Relaxed structures: RuSn on amorphous ZrO2

The learned potential PET-MAD made the oxide and the electrode by melting and quenching. DFT then relaxed the atoms toward forces of 0.1 eV/Å.

A periodic stack of oxide and electrode (O84Ru30Sn30Zr42), relaxed in r2SCAN:
186
Lattice="10.5 0 0 0 10.5 0 0 0 27.4823" pbc="T T T"
Zr 6.949 8.637 0.157
Zr 8.235 1.999 0.408
Zr 4.36 0.197 0.458
Zr 4.025 3.579 0.571
O 0.63 5.527 0.644
O 7.428 0.146 0.859
O 7.619 3.967 0.94
O 6.229 6.826 1.124
Zr 10.154 7.111 1.124
O 2.143 2.845 1.169
O 10.016 2.987 1.313
O 5.223 9.118 1.385
O 2.543 10.473 1.401
O 8.413 8.44 1.692
O 4.963 1.801 1.754
O 2.706 7.712 1.762
O 0.105 0.363 1.879
O 4.376 4.995 1.967
Zr 4.559 7.369 2.336
O 9.052 5.888 2.461
Zr 8.716 10.211 2.536
O 8.062 1.849 2.577
Zr 1.137 2.132 2.742
Zr 8.563 3.909 2.814
O 0.156 7.971 3.047
Zr 1.935 9.129 3.005
Zr 6.05 1.499 3.583
O 3.865 8.884 3.736
O 6.992 10.237 3.73
O 10.371 3.349 3.818
O 6.478 3.6 3.782
O 2.801 3.139 3.896
O 1.682 0.553 3.978
Zr 4.366 4.597 3.969
O 5.506 6.464 4.088
O 2.946 6.044 4.17
Zr 9.292 6.871 4.239
O 9.523 10.278 4.462
O 8.528 4.879 4.728
O 4.467 0.988 4.807
O 7.932 7.94 5.224
O 1.716 8.735 5.307
O 0.156 6.221 5.512
O 7.134 1.639 5.553
Zr 3.899 9.599 5.639
O 4.711 3.585 5.736
Zr 7.824 10.218 5.732
Zr 0.631 0.085 5.828
Zr 3.068 2.319 5.762
Zr 10.481 4.014 5.792
Zr 2.212 6.548 5.85
Zr 7.138 3.776 5.898
Zr 6.051 7.216 5.907
O 0.905 2.147 5.962
O 5.901 9.358 6.144
O 4.001 7.537 6.349
O 1.927 4.598 6.396
O 2.662 0.379 6.597
O 6.495 5.47 6.696
O 8.902 3.548 6.875
O 9.46 10.383 6.97
Sn 7.191 7.765 8.828
Sn 2.794 2.118 9.177
Sn 0.034 1.06 9.318
Sn 4.801 10.442 9.653
Sn 4.139 6.557 10.145
Sn 9.83 7.618 10.082
Sn 2.075 8.902 10.107
Sn 9.307 3.644 10.344
Sn 7.683 10.322 10.279
Sn 1.979 4.657 10.438
Sn 7.008 5.127 11.107
Ru 6.537 7.691 11.357
Ru 10.152 10.172 11.531
Ru 3.046 0.679 11.644
Ru 10.413 5.622 11.733
Ru 4.419 8.766 11.77
Ru 5.787 0.592 12.178
Ru 2.208 6.797 12.25
Sn 4.488 2.935 12.283
Sn 0.816 1.919 12.4
Ru 8.064 9.072 12.745
Sn 8.244 1.458 12.757
Ru 4.844 5.702 12.795
Ru 10.248 7.928 12.834
Ru 9.478 3.758 13.246
Ru 1.837 4.197 13.222
Ru 8.186 6.471 13.195
Sn 1.933 9.325 13.177
Ru 4.374 10.073 13.997
Sn 5.85 7.807 14.141
Ru 0.182 5.791 14.219
Ru 2.814 1.849 14.348
Sn 6.902 4.355 14.261
Ru 7.09 10.235 14.634
Ru 5.563 1.864 14.715
Ru 3.998 3.998 14.842
Sn 2.851 6.436 14.787
Sn 9.661 8.413 15.347
Sn 0.311 1.285 15.445
Ru 8.131 2.093 15.455
Ru 9.628 4.092 15.831
Ru 1.673 3.701 15.962
Ru 8.302 6.019 16.036
Sn 2.811 10.121 16.104
Ru 7.152 8.578 16.55
Ru 6.087 3.77 16.644
Ru 0.68 6.449 16.627
Ru 3.869 2.284 16.764
Sn 5.569 0.244 16.949
Sn 5.7 6.423 16.975
Ru 3.349 5.303 17.197
Ru 0.625 9.533 17.378
Sn 8.615 0.141 17.457
Ru 10.072 2.316 17.742
Sn 9.167 7.484 18.222
Sn 2.426 7.648 18.233
Sn 8.135 4.152 18.267
Sn 1.906 1.341 18.405
Sn 0.854 4.571 18.439
Sn 4.685 3.736 18.848
O 2.41 7.007 20.443
O 5.294 3.936 20.826
O 9.906 6.792 21.031
O 4.17 9.578 20.996
O 1.859 3.832 21.149
O 8.718 2.539 21.183
O 7.946 9.077 21.166
Zr 1.024 5.75 21.341
O 10.4 0.49 21.454
Zr 8.223 0.439 21.612
O 6.375 1.301 21.629
Zr 0.219 2.622 21.656
Zr 3.666 7.849 21.791
Zr 7.088 3.674 21.921
O 3.471 2.123 22.117
Zr 4.594 0.548 22.294
Zr 3.72 4.119 22.306
Zr 8.573 7.501 22.303
O 4.883 6.373 22.351
O 10.217 4.39 22.523
O 7.616 5.535 22.508
O 2.366 5.71 22.915
O 2.156 8.548 22.942
Zr 0.792 10.142 23.076
O 9.896 8.733 23.281
O 5.588 4.001 23.393
O 8.139 0.303 23.634
O 0.284 1.833 23.561
O 6.99 8.04 23.619
O 4.763 9.239 23.594
O 2.673 0.258 23.827
O 7.967 2.962 23.779
Zr 6.027 6.382 24.138
O 5.282 1.248 24.24
O 9.285 6.617 24.247
O 3.217 3.686 24.313
Zr 9.236 4.63 24.359
Zr 6.53 9.852 24.681
O 4.031 6.903 24.877
Zr 3.119 8.779 24.862
Zr 9.329 1.382 25.046
Zr 2.39 5.613 25.045
Zr 2.989 1.815 25.06
Zr 6.155 2.983 25.118
O 0.251 10.154 25.115
O 7.292 4.958 25.201
O 0.566 4.831 25.31
O 1.513 7.52 25.303
Zr 9.873 8.165 25.43
O 8.127 9.213 25.88
O 7.338 1.61 26.006
O 9.377 3.242 26.082
O 6.3 7.182 26.079
O 1.404 1.92 26.231
O 5.528 9.79 26.405
O 2.876 10.12 26.394
O 4.296 1.943 26.629
O 5.513 4.193 26.723
O 2.749 4.522 26.776
O 9.646 0.872 26.998
O 8.796 6.803 27.054
Zr 0.709 3.788 27.213
Zr 7.041 5.592 27.224
Zr 0.987 0.055 27.358
O 0.251 8.681 27.373

A periodic stack of oxide and electrode (O84Ru30Sn30Zr42), relaxed in r2SCAN:
186
Lattice="10.5 0 0 0 10.5 0 0 0 27.3136" pbc="T T T"
Zr 6.9 5.91 0.02
Zr 8.551 9.089 0.03
O 5.052 9.894 0.003
O 4.248 2.863 0.07
O 9.197 4.136 0.053
Zr 2.044 5.216 0.147
Zr 4.046 8.204 0.21
Zr 8.214 2.239 0.278
O 0.95 0.54 0.437
O 6.339 1.408 0.8
Zr 2.389 1.965 0.812
O 5.161 6.426 0.787
O 8.836 0.395 0.956
O 6.936 4.03 1.082
O 2.7 6.869 1.304
O 8.354 6.376 1.44
O 7.021 8.769 1.356
O 0.45 5.718 1.618
O 2.288 3.828 1.685
Zr 5.299 3.165 1.796
O 9.809 8.685 1.789
O 3.886 0.963 1.914
Zr 10.431 0.241 2.237
Zr 9.297 4.662 2.157
Zr 5.783 10.349 2.186
O 9.162 2.532 2.253
O 4.431 8.684 2.342
Zr 0.931 7.427 2.593
O 1.484 1.573 2.757
Zr 4.424 6.608 2.922
O 4.354 4.556 2.967
Zr 7.962 7.862 2.968
O 1.521 9.401 3.005
O 6.082 1.983 3.182
O 6.479 6.476 3.19
O 7.288 9.801 3.54
Zr 2.944 0.326 3.71
O 0.183 3.927 3.823
Zr 2.238 3.868 3.813
O 2.343 6.391 3.799
O 9.785 7.076 3.876
O 8.008 4.326 3.961
O 9.796 0.53 4.173
O 3.431 2.329 4.28
O 4.842 0.055 4.421
Zr 9.097 2.574 4.433
O 4.732 6.538 4.986
Zr 5.449 2.06 5.113
Zr 6.72 5.603 5.087
O 7.54 7.791 5.095
O 7.446 1.463 5.448
Zr 7.311 9.865 5.583
O 2.16 0.109 5.678
O 5.649 3.983 5.832
O 2.68 4.521 5.785
Zr 2.791 6.608 5.824
Zr 0.217 0.321 6.044
Zr 9.442 7.248 6
O 10.237 2.189 6.066
O 0.901 7.16 6.122
O 8.246 5.722 6.393
O 9.223 9.373 6.356
O 3.432 8.315 6.695
O 4.309 1.758 6.823
O 5.901 9.861 6.917
Zr 3.945 10.203 7.164
Sn 4.03 3.87 7.376
Sn 10.108 3.701 8.731
Sn 3.534 7.384 8.808
Sn 0.964 0.401 9.053
Sn 10.069 6.684 9.24
Sn 6.454 5.719 9.614
Ru 3.406 9.764 9.896
Sn 3.312 1.977 9.976
Sn 5.874 9.707 10.597
Ru 8.686 4.932 10.836
Sn 8.488 2.18 10.926
Ru 0.794 2.462 10.91
Ru 0.941 4.932 10.894
Sn 9.865 9.158 10.912
Ru 1.781 7.555 11.06
Ru 7.783 7.491 11.227
Ru 1.604 10.239 11.643
Sn 3.865 6.136 11.987
Ru 10.063 6.593 12.2
Ru 7.862 10.363 12.156
Ru 4.092 0.947 12.282
Ru 6.431 5.721 12.367
Ru 3.593 8.944 12.41
Sn 5.715 3.14 12.56
Ru 10.23 4.016 12.948
Ru 5.824 8.208 12.899
Sn 2.307 2.828 13.102
Sn 10.312 0.987 13.205
Ru 1.771 5.525 13.418
Ru 1.418 8.104 13.532
Ru 7.955 2.261 13.613
Ru 8.089 4.771 13.77
Sn 8.426 8.257 13.836
Ru 6.148 0.357 13.919
Ru 2.321 0.229 14.125
Ru 4.453 1.771 14.74
Ru 10.102 6.323 14.665
Ru 8.514 0.083 15.058
Sn 6.118 6.348 15.102
Sn 3.627 8.519 15.082
Ru 6.056 3.669 15.374
Ru 0.765 3.987 15.398
Sn 3.448 4.554 15.376
Ru 6.189 8.981 15.537
Sn 0.331 9.129 15.689
Ru 1.908 6.649 15.913
Sn 8.734 2.689 16.126
Ru 8.281 5.29 16.283
Sn 1.71 1.756 16.357
Ru 6.456 0.98 16.473
Ru 3.827 0.192 16.627
Sn 8.165 7.816 17.113
Sn 0.125 5.372 17.501
Sn 4.088 6.659 17.6
Sn 4.67 2.507 17.688
Sn 8.985 0.094 17.826
Sn 6.406 4.775 18.023
Sn 2.331 9.044 18.053
Sn 5.668 9.373 18.171
Sn 0.267 7.569 19.445
Zr 6.592 1.096 20.238
O 7.875 2.608 20.366
O 8.118 10.396 20.491
O 5.401 6.327 20.655
O 2.939 4.633 21.072
O 1.356 6.918 21.11
O 5.14 2.378 21.172
Zr 4.863 4.481 21.24
O 7.83 7.825 21.395
Zr 5.769 8.064 21.534
O 5.591 10.193 21.517
O 0.49 2.955 21.562
O 0.576 9.829 21.561
O 9.683 5.128 21.756
Zr 8.899 3.14 21.94
Zr 9.07 9.524 21.979
Zr 1.253 4.96 22.083
O 2.934 10.413 22.288
Zr 1.208 1.208 22.448
O 7.164 4.587 22.378
Zr 2.021 8.471 22.373
O 3.983 7.841 22.612
O 9.499 1.1 22.73
Zr 4.597 1.068 22.812
Zr 8.316 6.33 22.763
O 2.906 2.37 22.891
O 9.888 7.771 23.001
O 6.824 1.829 23.12
O 4.724 4.791 23.257
O 6.401 7.32 23.436
O 1.948 6.535 23.615
O 7.9 9.68 23.637
O 1.082 4.053 24.012
O 8.67 3.323 24.053
Zr 6.41 3.693 24.188
Zr 3.978 6.387 24.247
O 1.453 8.997 24.209
O 1.183 1.28 24.444
Zr 8.225 1.13 24.471
O 5.185 10.434 24.527
O 4.685 2.502 24.611
O 9.249 5.858 24.558
Zr 0.245 7.323 24.842
Zr 2.658 2.947 24.893
Zr 6.417 8.816 24.915
Zr 10.063 4.03 25.483
O 6.502 5.093 25.558
O 4.731 7.678 25.587
O 3.235 5.092 25.691
O 6.933 2.33 25.792
Zr 1.374 10.256 25.877
O 9.478 1.904 25.989
O 10.146 8.902 26.035
O 7.485 10.304 26.028
O 3.01 1.101 26.182
O 0.618 5.875 26.231
Zr 5.196 1.194 26.321
O 7.492 7.647 26.26
O 1.412 3.306 26.6
O 2.363 8.738 26.701

A periodic stack of oxide and electrode (O84Ru30Sn30Zr42), relaxed in r2SCAN:
186
Lattice="10.5 0 0 0 10.5 0 0 0 27.6544" pbc="T T T"
Zr 9.272 9.035 0.202
Zr 7.325 5.8 0.289
Zr 4.013 7.451 0.361
Zr 10.23 4.157 0.538
O 5.21 9.123 0.488
O 2.952 0.583 0.559
O 8.867 2.427 0.659
O 1.504 2.819 0.808
Zr 6.762 2.434 1.032
O 2.28 8.31 0.993
O 0.346 0.021 1.052
O 1.18 5.342 1.086
O 7.783 7.807 1.056
O 5.538 6.424 1.226
O 10.264 7.934 1.618
O 5.673 0.879 1.686
O 6.667 4.354 1.75
O 8.313 10.206 1.74
O 3.612 4.101 1.827
O 8.881 5.42 1.814
Zr 2.283 9.984 2.133
Zr 6.405 9.496 2.171
Zr 9.666 1.23 2.426
Zr 1.423 6.799 2.379
O 3.554 6.92 2.612
O 10.204 3.3 2.674
Zr 4.927 5.249 2.811
Zr 2.003 3.162 2.934
O 7.753 2.14 2.98
Zr 8.758 7.341 2.969
O 4.11 9.657 3.142
O 1.254 1.034 3.184
Zr 8.211 4.109 3.346
O 6.758 8.027 3.509
O 3.602 2.183 3.664
O 2.101 4.987 3.8
O 0.036 6.581 3.803
O 1.699 8.642 3.771
O 6.069 4.037 4.045
O 6.573 0.043 4.11
O 9.541 0.909 4.424
O 8.051 5.885 4.373
Zr 4.522 0.722 4.612
Zr 3.753 7.83 4.58
O 9.047 8.514 4.626
O 4.72 6.028 4.767
Zr 7.656 1.475 5.17
O 1.19 2.942 5.214
Zr 1.03 0.9 5.277
O 8.511 3.47 5.33
Zr 0.422 7.959 5.412
Zr 7.124 8.843 5.534
O 2.89 0.305 5.59
O 5.06 8.914 5.628
O 2.272 7.012 5.746
O 5.67 2.049 5.76
Zr 1.665 4.881 5.771
Zr 5.225 4.124 5.89
Zr 8.387 5.402 6.263
O 0.465 9.724 6.258
O 10.389 5.941 6.424
O 7.729 10.493 6.45
O 3.353 4.318 6.577
O 7.678 7.3 6.845
O 6.679 4.684 7.034
Sn 4.207 7.26 8.58
Sn 7.434 7.158 9.006
Sn 1.635 3.68 9.089
Sn 0.304 10.001 9.331
Sn 0.657 7.029 9.501
Sn 4.524 0.606 9.954
Ru 2.7 8.86 10.029
Ru 4.023 3.392 10.214
Ru 5.784 8.765 10.285
Ru 5.503 5.85 10.41
Ru 2.827 5.826 10.505
Ru 2.029 1.269 10.777
Ru 9.096 8.192 10.787
Sn 6.57 3.467 11.144
Sn 10.127 2.389 11.357
Sn 7.829 10.464 11.522
Ru 2.012 3.639 11.816
Ru 4.008 7.544 11.85
Ru 1.204 7.839 11.978
Ru 0.067 10.265 11.988
Ru 4.064 1.91 12.341
Sn 6.838 7.365 12.264
Ru 2.864 9.947 12.332
Ru 4.213 4.768 12.386
Sn 9.725 6.034 12.437
Ru 5.33 10.092 12.583
Ru 8.573 3.662 12.972
Ru 1.672 1.462 13.331
Ru 6.649 1.817 13.275
Sn 2.262 6.116 13.66
Ru 9.272 8.408 13.682
Ru 9.278 1.052 13.867
Sn 6.293 4.662 14.069
Sn 4.416 8.279 14.35
Sn 1.139 9.557 14.414
Sn 7.169 9.917 14.52
Sn 0.121 3.251 14.558
Sn 3.241 3.277 14.682
Ru 4.429 0.872 14.759
Ru 6.972 7.187 14.878
Ru 8.768 5.44 15.024
Ru 7.884 2.883 15.425
Ru 4.272 5.618 15.622
Ru 1.276 5.107 15.932
Sn 10.332 7.386 16.045
Ru 2.462 7.7 16.002
Ru 6.16 0.883 16.516
Sn 9.102 0.786 16.646
Ru 8.215 8.825 16.732
Ru 5.505 8.225 16.771
Sn 5.749 3.724 16.924
Sn 3.321 9.991 16.858
Sn 9.657 4.356 17.37
Sn 7.299 6.307 17.515
Sn 2.685 4.161 17.867
Sn 3.815 6.792 18.133
Sn 4.307 1.641 18.449
Sn 7.744 2.572 18.678
Sn 6.541 9.774 18.693
Sn 9.226 8.328 19.086
O 0.921 4.685 20.85
O 4.436 9.524 20.981
O 3.38 2.82 21.141
O 8.238 5.477 21.096
O 2.349 7.239 21.108
O 0.63 10.003 21.078
Zr 2.863 4.68 21.361
O 4.622 5.752 21.367
O 6.286 7.709 21.439
Zr 3.861 0.922 21.541
O 8.204 0.31 21.862
O 9.068 2.77 21.864
Zr 4.154 7.694 21.948
Zr 9.83 4.721 21.956
Zr 6.548 9.625 21.975
Zr 0.907 8.214 22.118
Zr 6.674 5.858 22.21
Zr 10.22 0.792 22.291
O 5.716 1.088 22.274
Zr 7.398 2.191 22.834
O 6.32 3.962 22.813
O 10.284 6.728 22.891
O 2.817 0.271 23.024
O 0.928 2.19 23.102
O 2.576 4.707 23.351
O 4.995 9.007 23.42
O 0.045 9.591 23.497
O 2.545 7.882 23.568
O 7.491 8.881 23.711
O 5.131 6.462 23.875
O 9.936 4.305 24.005
O 7.778 5.91 24.072
O 8.828 1.138 24.201
Zr 1.254 3.494 24.509
Zr 3.198 9.616 24.59
O 7.044 2.73 24.759
Zr 9.027 9.62 24.836
Zr 6.292 4.646 25.018
Zr 3.27 6.097 24.989
Zr 9.827 6.17 25.01
Zr 6.058 8.281 25.175
O 1.27 5.554 25.375
O 4.35 4.398 25.463
O 4.92 10.224 25.582
O 1.844 10.309 25.835
O 3.941 7.902 25.878
O 9.933 8.073 25.906
O 2.4 2.565 25.994
Zr 8.431 2.101 26.106
O 10.406 2.899 26.299
O 6.337 6.479 26.284
O 7.585 9.048 26.285
O 9.604 0.29 26.531
O 7.2 3.963 26.875
O 9.264 5.515 26.877
Zr 1.11 1.149 27.044
O 6.915 1.163 27.052
O 3.273 5.803 27.136
Zr 4.854 0.563 27.38
Zr 3.287 3.776 27.427
O 4.875 2.637 27.608
